Relaxed surfaces of N2Be10O7 (P3m1)

Miller indices refer to the conventional cell with roughly a = 2.7 Å, c = 20.1 Å. A slab's termination, or an adsorbate's site, needn't be the most stable one. Unless it was free, the lattice is the bulk crystal's, which may come from another functional.

A (11-20) slab (80 Be, 16 N and 56 O atoms), relaxed in r2SCAN:
152
Lattice="4.722 0 0 0 20.2482 0 0 0 22.9619" pbc="T T F"
N 1.5 17.863 6.473
Be 1.475 19.462 6.611
O 3.055 15.483 6.72
Be 4.693 18.243 6.666
N 4.697 20.114 6.697
Be 3.397 0.825 6.803
O 3.133 2.338 6.773
O 1.533 4.528 6.821
O 4.674 6.724 6.83
O 3.096 8.919 6.831
O 1.517 11.111 6.826
O 4.652 13.3 6.8
Be 1.71 16.251 6.771
Be 1.766 3.026 6.972
Be 0.173 5.224 6.999
Be 3.315 7.42 7.007
Be 1.737 9.614 7.007
Be 0.157 11.805 6.998
Be 3.289 13.993 6.963
Be 3.92 16.117 7.941
Be 2.278 18.009 7.935
Be 0.797 0.724 7.986
Be 3.957 2.923 8.042
Be 0.792 13.922 8.025
O 0.771 15.56 7.989
N 3.865 17.818 7.955
N 2.345 20.224 7.954
O 0.789 2.351 8.068
O 3.932 4.553 8.103
Be 2.376 5.123 8.073
O 2.355 6.75 8.114
Be 0.799 7.319 8.08
O 0.779 8.946 8.116
Be 3.945 9.515 8.081
O 3.924 11.142 8.111
Be 2.367 11.711 8.073
O 2.343 13.339 8.09
Be 3.891 19.483 8.069
N 4.691 0.013 9.431
Be 3.141 0.775 9.434
O 3.135 2.384 9.447
O 3.142 15.524 9.425
Be 1.572 16.086 9.39
N 1.529 17.824 9.364
Be 4.656 17.862 9.371
Be 1.519 19.484 9.42
Be 1.564 2.925 9.468
O 1.564 4.56 9.468
Be 4.718 5.12 9.485
O 4.717 6.756 9.475
Be 3.147 7.315 9.491
O 3.145 8.952 9.476
Be 1.575 9.512 9.491
O 1.574 11.149 9.473
Be 0.004 11.711 9.483
O 0.003 13.349 9.452
Be 3.151 13.896 9.467
N 2.328 0.008 10.774
Be 0.758 0.764 10.795
O 0.764 2.383 10.805
Be 3.914 2.933 10.798
O 3.919 4.565 10.809
Be 2.348 5.12 10.803
O 2.351 6.756 10.811
Be 0.781 7.314 10.806
O 0.782 8.952 10.812
Be 3.934 9.511 10.805
O 3.935 11.15 10.809
Be 2.364 11.705 10.805
O 2.366 13.341 10.807
Be 0.791 13.891 10.792
O 0.787 15.524 10.78
Be 3.923 16.07 10.788
N 3.897 17.808 10.782
Be 2.305 17.882 10.773
Be 3.905 19.476 10.791
O 3.143 8.952 12.15
N 4.689 0.008 12.188
Be 3.119 0.764 12.166
O 3.125 2.383 12.157
Be 1.553 2.933 12.164
O 1.558 4.565 12.153
Be 4.709 5.12 12.158
O 4.712 6.756 12.151
Be 3.142 7.314 12.156
Be 1.573 9.511 12.157
O 1.574 11.15 12.153
Be 0.003 11.705 12.157
O 0.005 13.341 12.154
Be 3.152 13.891 12.17
O 3.148 15.524 12.181
Be 1.562 16.07 12.174
N 1.536 17.808 12.18
Be 4.666 17.882 12.189
Be 1.544 19.476 12.171
N 2.33 0.013 13.531
Be 0.78 0.775 13.527
O 0.774 2.384 13.515
Be 3.925 2.925 13.494
O 3.925 4.56 13.494
Be 2.357 5.12 13.477
O 2.356 6.756 13.487
Be 0.786 7.315 13.471
O 0.784 8.952 13.486
Be 3.936 9.512 13.471
O 3.935 11.149 13.489
Be 2.365 11.711 13.479
O 2.364 13.349 13.51
Be 0.79 13.896 13.495
O 0.781 15.524 13.537
Be 3.88 19.484 13.542
Be 3.933 16.086 13.571
N 3.89 17.824 13.598
Be 2.295 17.862 13.591
O 4.716 6.75 14.848
O 3.14 8.946 14.846
O 3.15 2.351 14.894
Be 1.596 2.923 14.92
O 1.571 4.553 14.858
Be 0.015 5.123 14.889
Be 3.16 7.319 14.882
Be 1.584 9.515 14.881
O 1.563 11.142 14.85
Be 0.006 11.711 14.889
O 4.704 13.339 14.872
Be 3.153 13.922 14.937
Be 1.53 19.483 14.893
Be 3.158 0.724 14.976
O 3.132 15.56 14.973
Be 1.559 16.117 15.021
N 1.504 17.818 15.006
Be 4.639 18.009 15.027
N 4.706 20.224 15.008
Be 4.127 3.026 15.99
Be 2.534 5.224 15.963
Be 0.954 7.42 15.955
Be 4.098 9.614 15.955
Be 2.518 11.805 15.964
Be 0.928 13.993 15.999
O 3.894 4.528 16.141
O 2.313 6.724 16.132
O 0.735 8.919 16.131
O 3.878 11.111 16.136
Be 1.036 0.825 16.159
O 0.772 2.338 16.189
O 2.291 13.3 16.162
O 0.694 15.483 16.242
Be 4.071 16.251 16.19
Be 2.332 18.243 16.296
N 2.336 20.114 16.265
Be 3.836 19.462 16.35
N 3.861 17.863 16.489

A (1 0 -1 12) slab (80 Be, 16 N and 56 O atoms), relaxed in r2SCAN with the first 65 atoms held:
152
Lattice="2.7262 0 0 0 34.8237 0 0 0 23.7559" pbc="T T F"
O 1.363 1.975 9.798
Be 0 2.945 9.803
N 1.363 5.88 9.849
Be 0 33.928 9.842
Be 0 8.784 9.851
O 1.363 29.139 9.909
Be 0 30.098 9.897
O 1.363 32.969 9.854
N 1.363 9.875 10.025
O 1.363 21.479 10.019
Be 0 22.438 10.007
O 1.363 25.309 9.964
Be 0 26.268 9.952
O 1.363 13.821 10.132
Be 0 14.778 10.117
O 1.363 17.649 10.074
Be 0 18.608 10.062
Be 0 10.955 10.182
Be 1.363 4.645 10.828
O 0 0.054 11.171
Be 1.363 1.025 11.176
N 0 3.959 11.222
Be 1.363 6.863 11.224
O 0 31.048 11.227
Be 1.363 32.007 11.215
O 0 23.388 11.337
Be 1.363 24.347 11.325
O 0 27.218 11.282
Be 1.363 28.177 11.27
N 0 7.954 11.397
O 0 15.728 11.447
Be 1.363 16.687 11.435
O 0 19.558 11.392
Be 1.363 20.517 11.38
O 0 11.9 11.504
Be 1.363 12.857 11.49
Be 1.363 9.034 11.555
Be 0 2.725 12.201
O 1.363 32.957 12.544
Be 0 33.927 12.549
N 1.363 2.039 12.595
Be 0 4.942 12.597
Be 0 26.256 12.643
O 1.363 29.127 12.6
Be 0 30.086 12.588
O 1.363 21.467 12.71
Be 0 22.426 12.698
O 1.363 25.297 12.655
N 1.363 6.033 12.77
O 1.363 13.807 12.82
Be 0 14.766 12.808
O 1.363 17.637 12.765
Be 0 18.596 12.753
Be 0 7.113 12.927
O 1.363 9.979 12.877
Be 0 10.936 12.863
Be 1.363 0.804 13.574
O 0 31.036 13.917
Be 1.363 32.007 13.922
N 0 0.118 13.968
Be 1.363 3.021 13.969
O 0 23.376 14.027
Be 1.363 24.335 14.016
O 0 27.206 13.972
Be 1.363 28.165 13.96
Be 0 10.189 6.416
N 1.363 9.856 6.984
O 1.363 5.834 7.072
O 1.363 2.004 7.154
Be 0 12.794 7.151
O 1.363 33.001 7.207
Be 0 2.692 7.316
Be 0 6.538 7.266
N 1.363 13.804 7.31
O 1.363 25.331 7.319
O 1.363 29.165 7.262
O 1.363 17.678 7.427
O 1.363 21.5 7.375
Be 0 29.858 7.428
Be 0 33.687 7.372
Be 0 22.209 7.538
Be 0 26.034 7.484
Be 0 14.73 7.561
Be 0 18.392 7.586
Be 1.363 8.502 7.887
Be 1.363 0.98 8.419
O 0 3.887 8.4
Be 1.363 4.826 8.366
N 0 7.826 8.389
Be 1.363 10.777 8.394
O 0 0.056 8.462
Be 1.363 28.155 8.54
O 0 31.048 8.512
Be 1.363 31.977 8.478
N 0 11.849 8.627
Be 1.363 20.507 8.649
O 0 23.38 8.629
Be 1.363 24.332 8.595
O 0 27.214 8.569
Be 1.363 16.706 8.716
O 0 19.55 8.686
Be 1.363 12.891 8.83
O 0 15.752 8.752
Be 0 6.594 9.462
Be 1.363 20.531 14.049
N 0 4.109 14.149
O 0 15.732 14.121
Be 1.363 16.698 14.102
O 0 19.559 14.068
O 0 8.076 14.235
Be 1.363 9.034 14.212
O 0 11.904 14.178
Be 1.363 12.866 14.157
Be 1.363 5.202 14.284
Be 0 33.647 14.993
Be 0 1.084 15.321
O 1.363 29.087 15.262
O 1.363 21.491 15.407
Be 0 22.447 15.435
O 1.363 25.311 15.356
Be 0 26.282 15.383
Be 0 30.03 15.382
O 1.363 13.844 15.51
Be 0 14.792 15.531
O 1.363 17.67 15.454
Be 0 18.623 15.475
N 1.363 32.995 15.475
N 1.363 2.189 15.578
O 1.363 6.182 15.628
Be 0 7.123 15.646
O 1.363 10.015 15.567
Be 0 10.96 15.588
Be 0 3.26 15.745
Be 1.363 20.356 16.534
Be 1.363 24.188 16.49
Be 1.363 28.022 16.458
Be 1.363 12.702 16.639
Be 1.363 16.533 16.583
O 0 27.292 16.626
Be 1.363 31.593 16.579
Be 1.363 5.024 16.746
Be 1.363 8.869 16.694
O 0 19.651 16.714
O 0 23.474 16.671
N 0 30.942 16.74
Be 1.363 34.021 16.69
O 0 12.004 16.82
O 0 15.831 16.764
N 0 0.255 16.919
Be 1.363 1.179 16.933
O 0 4.334 16.939
O 0 8.173 16.873

A (11-21) slab (80 Be, 16 N and 56 O atoms), relaxed in r2SCAN with the first 58 atoms held:
152
Lattice="4.722 0 0 2.361 20.2941 0 0 0 24.1832" pbc="T T F"
O 2.361 6.491 10.049
Be 5.509 7.038 10.085
O 5.509 8.668 10.195
Be 3.935 9.215 10.232
O 3.935 10.846 10.342
Be 2.361 11.393 10.379
O 2.361 13.023 10.488
Be 5.509 13.569 10.525
O 5.509 15.199 10.635
Be 3.935 15.767 10.673
N 3.935 17.507 10.79
Be 2.361 17.585 10.795
Be 3.935 19.192 10.904
Be 3.148 0.426 11.006
N 2.361 19.966 10.956
O 3.148 2.048 11.116
Be 1.574 2.592 11.152
O 1.574 4.222 11.262
Be 4.722 4.769 11.299
O 4.722 6.4 11.409
Be 3.148 6.947 11.445
O 3.148 8.577 11.555
Be 1.574 9.124 11.592
O 1.574 10.754 11.702
Be 4.722 11.301 11.739
O 4.722 12.931 11.848
Be 3.148 13.478 11.885
O 3.148 15.108 11.995
Be 6.296 15.675 12.033
N 6.296 17.415 12.15
Be 4.722 17.494 12.155
Be 6.296 19.101 12.264
N 4.722 19.875 12.316
Be 0.787 0.335 12.367
O 0.787 1.957 12.476
Be 3.935 2.5 12.512
O 3.935 4.131 12.622
Be 2.361 4.678 12.659
O 2.361 6.308 12.769
Be 5.509 6.855 12.805
O 5.509 8.485 12.915
Be 3.935 9.032 12.952
O 3.935 10.663 13.062
Be 2.361 11.209 13.099
O 2.361 12.84 13.208
Be 5.509 13.386 13.245
O 5.509 15.016 13.355
Be 3.935 15.584 13.393
N 3.935 17.323 13.51
Be 2.361 17.402 13.516
Be 3.935 19.009 13.624
Be 3.148 0.243 13.727
N 2.361 19.783 13.676
O 3.148 1.865 13.836
Be 1.574 2.409 13.872
O 1.574 4.039 13.982
Be 4.722 4.586 14.019
O 4.722 6.217 14.129
Be 5.657 19.343 6.216
N 6.301 17.971 6.276
N 2.32 0.081 6.801
Be 5.049 17.36 6.803
Be 0.953 0.843 7.061
O 0.743 2.366 7.113
Be 4.096 2.98 7.342
O 3.876 4.492 7.289
O 2.299 6.652 7.414
Be 2.51 5.136 7.497
Be 0.938 7.313 7.626
O 5.448 8.827 7.556
O 3.872 11.009 7.702
Be 2.3 17.864 7.719
Be 4.088 9.497 7.769
Be 2.512 11.684 7.914
O 2.287 13.193 7.851
N 3.919 17.612 7.888
Be 3.912 19.38 7.903
Be 3.272 0.593 8.045
O 5.382 15.373 7.962
Be 5.646 13.869 8.058
Be 4.007 16.04 8.25
N 2.441 20.208 8.211
O 3.163 2.223 8.412
Be 1.6 2.769 8.407
O 1.57 4.411 8.577
Be 4.732 4.955 8.571
O 4.71 6.589 8.706
Be 3.151 7.135 8.697
O 3.135 8.766 8.844
Be 1.579 9.318 8.838
O 1.56 10.944 8.989
Be 4.725 11.504 8.984
O 4.701 13.124 9.136
Be 3.138 13.686 9.136
Be 6.274 15.963 9.246
O 3.101 15.298 9.295
N 6.317 17.628 9.306
Be 4.712 17.911 9.376
Be 6.352 19.326 9.428
Be 0.86 0.493 9.584
N 4.739 19.929 9.596
O 0.817 2.134 9.79
Be 3.959 2.651 9.802
O 3.941 4.31 9.939
Be 2.371 4.847 9.963
Be 3.153 6.756 14.118
O 3.15 8.397 14.252
Be 1.581 8.934 14.26
O 1.574 10.579 14.401
Be 4.723 11.109 14.402
O 4.715 12.757 14.549
Be 3.145 13.329 14.554
Be 6.309 15.543 14.709
O 3.135 14.955 14.757
Be 6.263 18.916 14.928
N 6.261 17.213 14.956
Be 4.656 17.347 14.975
Be 0.812 0.101 15.127
N 4.738 19.651 15.137
O 0.801 1.72 15.219
Be 3.965 2.291 15.26
O 3.942 3.92 15.346
Be 2.383 4.482 15.395
O 2.365 6.11 15.472
Be 0.808 6.662 15.537
O 5.511 8.295 15.609
Be 3.952 8.838 15.668
O 3.932 10.476 15.752
Be 2.373 11.017 15.813
O 2.348 12.669 15.915
Be 5.486 13.163 15.932
O 5.443 14.839 16.112
Be 2.386 17.673 16.233
Be 3.431 0.115 16.333
Be 3.919 15.56 16.287
Be 1.783 2.313 16.355
Be 3.899 18.817 16.39
N 2.366 19.422 16.366
O 3.152 1.609 16.504
Be 4.909 4.504 16.489
N 3.894 17.204 16.457
O 1.548 3.8 16.62
Be 3.329 6.688 16.614
O 4.69 5.994 16.76
Be 1.752 8.865 16.753
O 3.113 8.179 16.892
Be 4.896 11.025 16.9
O 1.539 10.356 17.038
Be 3.334 13.186 17.054
O 4.691 12.522 17.188
Be 6.457 15.021 17.157
O 3.096 14.668 17.471
